Relaxed structures: Fm-3m Pt(111) on I4/mmm TiGa3(101)

8 cells of Pt(111) on 3 of TiGa3(101), with [12-3] along [1-3-1]; the film is strained by +1.1% and −1.6% in the plane and +0.5% along its normal. The learned potential PET-MAD placed the film on the substrate, for up to three pairs of terminations. DFT then relaxed up to 6 Å on each side of the interface, with the rest of the substrate held and the rest of the film rigid, and the same atoms of each slab alone.

The interface (Ga36Pt48Ti12), relaxed in r2SCAN+rVV10:
96
Lattice="5.6261 4.7411 0 -5.6261 4.7411 0 0 0 40.32" pbc="T T F"
Ga -1.874 3.679 7.232
Ga 1.876 3.679 7.232
Ga 0.001 8.42 7.232
Ga -0.002 2.075 7.874
Ga -1.877 6.816 7.874
Ga 1.873 6.816 7.874
Ti -3.752 4.996 8.766
Ti -0.001 4.996 8.766
Ti 3.749 4.996 8.766
Ga -1.876 2.988 9.741
Ga 1.875 2.988 9.741
Ga 0 7.729 9.741
Ga 0.002 0.995 10.52
Ga -1.873 5.736 10.52
Ga 1.878 5.736 10.52
Ga -3.752 3.771 11.388
Ga -0.001 3.771 11.388
Ga 3.75 3.771 11.388
Ti -1.875 1.774 12.243
Ti 1.875 1.774 12.243
Ti 0 6.515 12.243
Ga -1.875 4.515 13.104
Ga 1.875 4.515 13.104
Ga 0 9.256 13.104
Ga 0 2.516 13.965
Ga -1.875 7.257 13.965
Ga 1.875 7.257 13.965
Ga -3.75 5.256 14.796
Ga 0.009 5.268 14.808
Ga 3.742 5.268 14.808
Ti -1.876 3.282 15.713
Ti 1.876 3.29 15.717
Ti 0.001 8.023 15.712
Ga 0 1.255 16.5
Ga -1.874 5.996 16.5
Ga 1.876 6.017 16.549
Ga -3.749 4.075 17.486
Ga -0.022 4.096 17.471
Ga 3.776 4.097 17.47
Ga 1.878 1.99 18.158
Ga -1.812 1.985 18.252
Ga -0.061 6.727 18.25
Ti 1.877 4.815 19.278
Ti 0.001 0.051 19.419
Ti -1.873 4.791 19.419
Ga 1.876 7.39 19.715
Ga 0.114 2.771 19.802
Ga -1.983 7.514 19.802
Pt 0.492 6.069 21.474
Pt 3.279 6.068 21.467
Pt 1.884 3.721 21.599
Pt -1 3.758 21.734
Pt -3.74 3.856 21.729
Pt -0.856 8.497 21.732
Pt 0.449 1.364 21.772
Pt -2.305 6.106 21.773
Pt 1.887 6.905 23.936
Pt -0.97 2.168 24.01
Pt 1.886 2.183 24.026
Pt 0.492 4.544 23.958
Pt 3.28 4.544 23.956
Pt -0.884 6.91 24.011
Pt -5.15 4.551 24.058
Pt -2.33 4.551 24.059
Pt 1.886 5.319 26.234
Pt -2.343 2.946 26.267
Pt 0.474 2.951 26.265
Pt 3.298 2.951 26.265
Pt -3.74 5.322 26.293
Pt -0.909 5.319 26.275
Pt 4.681 5.319 26.274
Pt 0.489 7.687 26.267
Pt 0.48 1.36 28.508
Pt -3.74 3.731 28.508
Pt -0.927 3.731 28.508
Pt 1.887 3.731 28.508
Pt -2.333 6.101 28.508
Pt 0.48 6.101 28.508
Pt 3.293 6.101 28.508
Pt -0.927 8.472 28.508
Pt -0.924 2.142 30.768
Pt 1.889 2.142 30.768
Pt -5.143 4.513 30.768
Pt -2.33 4.513 30.768
Pt 0.483 4.513 30.768
Pt 3.296 4.513 30.768
Pt -0.924 6.883 30.768
Pt 1.889 6.883 30.768
Pt -2.328 2.928 33.067
Pt 0.485 2.928 33.067
Pt 3.298 2.928 33.067
Pt -3.735 5.299 33.067
Pt -0.922 5.299 33.067
Pt 1.891 5.299 33.067
Pt 4.704 5.299 33.067
Pt 0.485 7.669 33.067

The strained slab of Fm-3m Pt(111) alone (Pt48), relaxed in r2SCAN+rVV10:
48
Lattice="5.6261 4.7411 0 -5.6261 4.7411 0 0 0 25.6" pbc="T T F"
Pt 0.493 1.359 7.184
Pt -3.726 3.73 7.184
Pt -0.913 3.73 7.184
Pt 1.9 3.73 7.184
Pt -2.32 6.1 7.184
Pt 0.494 6.1 7.184
Pt 3.307 6.1 7.184
Pt -0.913 8.471 7.184
Pt -0.914 2.121 9.463
Pt 1.899 2.121 9.463
Pt -5.133 4.492 9.463
Pt -2.32 4.492 9.463
Pt 0.493 4.492 9.463
Pt 3.306 4.492 9.463
Pt -0.914 6.862 9.463
Pt 1.899 6.862 9.463
Pt -2.321 2.904 11.695
Pt 0.492 2.904 11.695
Pt 3.305 2.904 11.695
Pt -3.727 5.274 11.695
Pt -0.914 5.274 11.695
Pt 1.899 5.274 11.695
Pt 4.712 5.274 11.695
Pt 0.492 7.645 11.695
Pt 0.493 1.321 13.928
Pt -3.727 3.692 13.928
Pt -0.914 3.692 13.928
Pt 1.899 3.692 13.928
Pt -2.32 6.062 13.928
Pt 0.493 6.062 13.928
Pt 3.306 6.062 13.928
Pt -0.914 8.433 13.928
Pt -0.911 2.103 16.188
Pt 1.902 2.103 16.188
Pt -5.131 4.473 16.188
Pt -2.317 4.473 16.188
Pt 0.496 4.473 16.188
Pt 3.309 4.473 16.188
Pt -0.911 6.844 16.188
Pt 1.902 6.844 16.188
Pt -2.316 2.889 18.487
Pt 0.498 2.889 18.487
Pt 3.311 2.889 18.487
Pt -3.722 5.26 18.487
Pt -0.909 5.26 18.487
Pt 1.904 5.26 18.487
Pt 4.717 5.26 18.487
Pt 0.498 7.63 18.487

The interface (Ga36Pt48Ti12), relaxed in r2SCAN+rVV10:
96
Lattice="5.6261 4.7411 0 -5.6261 4.7411 0 0 0 40.32" pbc="T T F"
Ga -0.001 0.66 7.226
Ga -1.877 5.401 7.226
Ga 1.874 5.401 7.226
Ti -3.751 3.54 8.059
Ti 0 3.54 8.059
Ti 3.751 3.54 8.059
Ga -1.876 1.606 8.762
Ga 1.875 1.606 8.762
Ga -0.001 6.347 8.762
Ga -1.871 4.318 9.755
Ga 1.88 4.318 9.755
Ga 0.004 9.059 9.755
Ga 0.003 2.28 10.57
Ga -1.873 7.021 10.57
Ga 1.878 7.021 10.57
Ti -3.751 5.028 11.476
Ti 0 5.028 11.476
Ti 3.751 5.028 11.476
Ga -1.875 3.032 12.312
Ga 1.875 3.032 12.312
Ga 0 7.773 12.312
Ga 0 1.032 13.173
Ga -1.875 5.773 13.173
Ga 1.875 5.773 13.173
Ga -3.751 3.773 14.034
Ga 0 3.773 14.034
Ga 3.751 3.773 14.034
Ti -1.901 1.769 14.898
Ti 1.877 1.775 14.912
Ti 0.025 6.51 14.897
Ga -1.833 4.517 15.781
Ga 1.874 4.506 15.787
Ga -0.041 9.258 15.78
Ga -0.06 2.504 16.581
Ga -1.812 7.241 16.586
Ga 1.875 7.258 16.659
Ga -3.749 5.248 17.369
Ga 0.069 5.298 17.533
Ga 3.678 5.297 17.527
Ti 1.878 3.091 18.156
Ti -1.876 3.327 18.338
Ti 0.003 8.072 18.34
Ga -0.34 1.429 19.388
Ga -1.494 6.187 19.441
Ga 1.874 6.44 19.696
Ga -3.738 4.849 19.826
Ga 0.271 4.076 19.867
Ga 3.476 4.099 19.864
Pt 0.419 0.911 21.707
Pt -1.024 3.238 21.747
Pt 1.871 3.225 21.651
Pt -3.76 3.253 21.727
Pt -2.316 5.649 21.729
Pt 0.473 5.633 21.748
Pt -0.867 7.978 21.744
Pt 3.262 5.636 21.756
Pt 1.866 1.682 24.041
Pt 0.459 4.038 24.044
Pt 3.278 4.037 24.045
Pt -0.945 1.673 24.063
Pt -2.36 4.05 24.074
Pt -0.943 6.415 24.066
Pt 1.868 6.424 24.072
Pt 0.47 8.793 24.07
Pt -2.351 2.45 26.325
Pt 0.463 2.455 26.309
Pt -3.758 4.826 26.32
Pt -0.945 4.826 26.312
Pt 1.869 4.816 26.304
Pt 4.683 4.826 26.311
Pt -2.352 7.197 26.31
Pt 0.463 7.191 26.325
Pt 0.463 0.864 28.551
Pt -3.756 3.234 28.551
Pt -0.943 3.234 28.551
Pt 1.87 3.234 28.551
Pt -2.35 5.605 28.551
Pt 0.463 5.605 28.551
Pt 3.276 5.605 28.551
Pt -0.943 7.975 28.551
Pt -0.94 1.645 30.811
Pt 1.873 1.645 30.811
Pt -2.347 4.016 30.811
Pt 0.466 4.016 30.811
Pt 3.279 4.016 30.811
Pt -0.94 6.386 30.811
Pt 1.873 6.386 30.811
Pt 0.466 8.757 30.811
Pt -2.345 2.432 33.11
Pt 0.468 2.432 33.11
Pt -3.751 4.802 33.11
Pt -0.938 4.802 33.11
Pt 1.875 4.802 33.11
Pt 4.688 4.802 33.11
Pt -2.345 7.173 33.11
Pt 0.468 7.173 33.11
